Relaxed point defects in CuNi7Si16 (Fm-3m)

Each is one defect in a periodic cell, named by the atoms that it adds and removes. Nearby atoms may have rearranged, and its site needn't be the most stable one. Unless it was free, the lattice is the bulk crystal's, which may come from another functional.

One interstitial H atom (CuHNi7Si16), relaxed in r2SCAN with the lattice free:
25
Lattice="-5.5547 0.0076 5.3986 0.0001 5.4062 5.4062 0 5.391 -5.391" pbc="T T T"
Ni -2.715 5.379 -2.722
Si -1.387 4.032 -1.322
Si -1.317 6.73 -1.331
Ni -2.715 8.121 0.02
Si -1.402 1.385 1.347
Si -4.19 3.978 1.42
Si -1.407 4.038 1.36
Si -1.387 6.721 1.367
Si -4.148 6.783 1.355
Si -1.361 9.377 1.428
Ni -2.836 5.386 2.676
Si -1.402 4.051 4.014
Si -4.148 9.45 4.022
Si -3.884 1.312 4.087
Si -4.163 4.039 4.076
Si -4.233 6.737 4.068
Si -1.666 6.71 4.095
Ni -5.553 5.373 5.432
Ni -2.836 8.128 5.419
Cu -5.552 10.761 5.45
Si -4.143 4.046 6.759
Si -4.163 6.728 6.766
Ni -5.553 2.709 8.096
Ni -5.552 8.024 8.187
H -5.552 6.883 9.328
